Relaxed structures: P63mc BeO(11-20) on R-3m KErTe2(10-14)

2 cells of BeO(11-20) on 1 of KErTe2(10-14), with [0001] along [1-210]; the film is strained by +2.9% and +1.4% in the plane and −0.8% along its normal. The learned potential PET-MAD placed the film on the substrate, for up to three pairs of terminations. DFT then relaxed up to 6 Å on each side of the interface, with the rest of the substrate held and the rest of the film rigid, and the same atoms of each slab alone.

The interface (48 Be, 6 Er, 6 K, 48 O and 12 Te atoms), relaxed in r2SCAN+rVV10:
120
Lattice="4.4285 0 0 0 9.585 0 0 0 48" pbc="T T F"
Te 0.001 1.958 7.118
K 2.218 8.835 7.255
Te 4.427 6.11 7.512
Er 2.213 3.94 7.633
K 0 1.347 10.597
Te 2.212 4.013 10.606
Er 4.425 6.192 10.618
Te 2.212 8.303 10.784
Te 0 6.12 13.736
K 2.214 3.447 13.911
Er 2.214 8.239 13.911
Te 0 0.774 14.086
Te 2.214 8.166 16.98
Er 0 0.7 17.155
K 0 5.493 17.155
Te 2.214 2.82 17.329
Te 4.426 0.637 20.22
Er 2.212 2.745 20.403
K 2.214 7.55 20.409
Te 0.001 4.876 20.538
Te 2.207 2.748 23.475
Er 0.01 4.928 23.537
K 4.419 0.125 23.606
Te 2.24 6.897 23.834
O 0.336 5.507 26.264
Be 1.915 5.539 26.327
O 0.357 0.789 26.35
O 2.577 4.12 26.413
O 2.585 8.955 26.391
Be 1.884 0.73 26.51
Be 4.073 4.178 26.604
Be 4.086 9.021 26.582
Be 4.187 6.433 27.522
O 2.527 1.68 27.625
Be 4.195 1.657 27.587
O 0.316 3.21 27.645
Be 1.983 3.252 27.599
O 2.519 6.463 27.566
O 0.316 8.002 27.597
Be 1.99 8.026 27.561
O 0.303 5.623 28.933
Be 1.981 5.638 28.938
O 0.307 0.822 28.969
Be 1.982 0.839 28.983
Be 4.19 4.038 29.002
O 2.523 4.052 28.989
O 2.525 8.836 28.974
Be 4.192 8.819 28.991
Be 4.194 1.635 30.293
O 2.524 1.651 30.298
O 0.31 3.22 30.303
Be 1.982 3.239 30.296
O 2.522 6.442 30.282
Be 4.194 6.425 30.275
O 0.311 8.008 30.295
Be 1.984 8.023 30.288
O 0.308 0.826 31.625
Be 1.981 0.836 31.625
O 2.523 4.043 31.625
Be 4.196 4.033 31.625
O 0.308 5.618 31.625
Be 1.981 5.629 31.625
O 2.523 8.835 31.625
Be 4.196 8.825 31.625
O 2.523 1.647 32.959
Be 4.196 1.636 32.959
O 0.308 3.222 32.959
Be 1.981 3.233 32.959
O 2.523 6.439 32.959
Be 4.196 6.429 32.959
O 0.308 8.015 32.959
Be 1.981 8.025 32.959
O 0.308 0.826 34.293
Be 1.981 0.836 34.293
O 2.523 4.043 34.293
Be 4.196 4.033 34.293
O 0.308 5.618 34.293
Be 1.981 5.629 34.293
O 2.523 8.835 34.293
Be 4.196 8.825 34.293
O 2.523 1.647 35.627
Be 4.196 1.636 35.627
O 0.308 3.222 35.627
Be 1.981 3.233 35.627
O 2.523 6.439 35.627
Be 4.196 6.429 35.627
O 0.308 8.015 35.627
Be 1.981 8.025 35.627
O 0.308 0.826 36.961
Be 1.981 0.836 36.961
O 2.523 4.043 36.961
Be 4.196 4.033 36.961
O 0.308 5.618 36.961
Be 1.981 5.629 36.961
O 2.523 8.835 36.961
Be 4.196 8.825 36.961
O 2.524 1.644 38.283
Be 4.191 1.64 38.268
O 0.308 3.225 38.283
Be 1.976 3.229 38.268
O 2.524 6.436 38.283
Be 4.191 6.433 38.268
O 0.308 8.018 38.283
Be 1.976 8.022 38.268
O 0.311 0.823 39.643
O 2.527 4.045 39.644
O 0.311 5.616 39.643
O 2.527 8.838 39.644
Be 1.983 0.82 39.671
Be 4.198 4.048 39.672
Be 1.983 5.613 39.671
Be 4.198 8.841 39.672
Be 4.082 1.82 40.718
Be 1.869 3.05 40.72
Be 4.082 6.612 40.718
Be 1.869 7.842 40.72
O 2.571 1.69 40.894
O 0.357 3.179 40.895
O 2.571 6.482 40.894
O 0.357 7.972 40.895

The slab of R-3m KErTe2(10-14) alone (6 Er, 6 K and 12 Te atoms), relaxed in r2SCAN+rVV10:
24
Lattice="4.4285 0 0 0 9.585 0 0 0 30.24" pbc="T T F"
Te 0.001 1.958 6.706
K 2.218 8.835 6.844
Te 4.427 6.11 7.1
Er 2.213 3.94 7.222
K 0 1.347 10.185
Te 2.212 4.013 10.194
Er 4.425 6.192 10.207
Te 2.212 8.303 10.372
Te 0 6.12 13.325
K 2.214 3.447 13.499
Er 2.214 8.239 13.499
Te 0 0.774 13.674
Te 2.214 8.166 16.569
Er 0 0.7 16.743
K 0 5.493 16.743
Te 2.214 2.82 16.918
Te 0.002 0.658 19.847
Er 2.216 2.745 20.008
Te 0.002 4.896 20.031
K 2.218 7.595 20.046
Er 0.003 4.974 22.961
Te 2.217 2.835 23.096
K 0.003 0.091 23.408
Te 2.217 6.934 23.501

The strained slab of P63mc BeO(11-20) alone (48 Be and 48 O atoms), relaxed in r2SCAN+rVV10:
96
Lattice="4.4285 0 0 0 9.585 0 0 0 28" pbc="T T F"
O 0.352 0.788 6.726
O 2.566 4.096 6.726
O 0.352 5.58 6.726
O 2.566 8.888 6.726
Be 1.863 0.662 6.895
Be 4.077 4.222 6.895
Be 1.863 5.454 6.895
Be 4.077 9.015 6.895
Be 4.196 1.659 7.942
Be 1.982 3.225 7.943
Be 4.196 6.451 7.942
Be 1.982 8.018 7.943
O 2.522 1.656 7.975
O 0.308 3.228 7.974
O 2.522 6.448 7.975
O 0.307 8.021 7.974
O 0.305 0.836 9.341
O 2.52 4.048 9.341
O 0.305 5.628 9.341
O 2.52 8.841 9.341
Be 1.976 0.843 9.353
Be 4.191 4.041 9.353
Be 1.976 5.636 9.353
Be 4.191 8.834 9.353
Be 4.193 1.643 10.662
O 2.522 1.657 10.666
O 0.308 3.227 10.666
Be 1.979 3.241 10.662
O 2.522 6.449 10.666
Be 4.193 6.436 10.662
O 0.308 8.02 10.666
Be 1.979 8.034 10.662
O 0.305 0.833 11.997
Be 1.978 0.844 11.997
Be 4.193 4.04 11.997
O 2.52 4.051 11.997
O 0.305 5.626 11.997
Be 1.978 5.636 11.997
O 2.52 8.843 11.997
Be 4.193 8.833 11.997
Be 4.193 1.644 13.331
O 2.52 1.654 13.331
O 0.305 3.23 13.331
Be 1.978 3.24 13.331
O 2.52 6.447 13.331
Be 4.193 6.436 13.331
O 0.305 8.022 13.331
Be 1.978 8.033 13.331
O 0.305 0.833 14.665
Be 1.978 0.844 14.665
Be 4.193 4.04 14.665
O 2.52 4.051 14.665
O 0.305 5.626 14.665
Be 1.978 5.636 14.665
O 2.52 8.843 14.665
Be 4.193 8.833 14.665
Be 4.193 1.644 15.999
O 2.52 1.654 15.999
O 0.305 3.23 15.999
Be 1.978 3.24 15.999
O 2.52 6.447 15.999
Be 4.193 6.436 15.999
O 0.305 8.022 15.999
Be 1.978 8.033 15.999
O 0.305 0.833 17.333
Be 1.978 0.844 17.333
Be 4.193 4.04 17.333
O 2.52 4.051 17.333
O 0.305 5.626 17.333
Be 1.978 5.636 17.333
O 2.52 8.843 17.333
Be 4.193 8.833 17.333
Be 4.188 1.648 18.64
Be 1.973 3.237 18.64
Be 4.188 6.44 18.64
Be 1.973 8.029 18.64
O 2.521 1.651 18.655
O 0.305 3.233 18.655
O 2.521 6.444 18.655
O 0.305 8.025 18.655
O 0.308 0.831 20.015
Be 1.98 0.828 20.043
O 2.524 4.053 20.016
Be 4.195 4.056 20.043
O 0.308 5.623 20.015
Be 1.98 5.62 20.043
O 2.524 8.845 20.016
Be 4.195 8.848 20.043
Be 4.079 1.827 21.09
Be 1.866 3.057 21.092
Be 4.079 6.62 21.09
Be 1.866 7.849 21.092
O 2.568 1.697 21.266
O 0.354 3.187 21.267
O 2.568 6.49 21.266
O 0.354 7.979 21.267
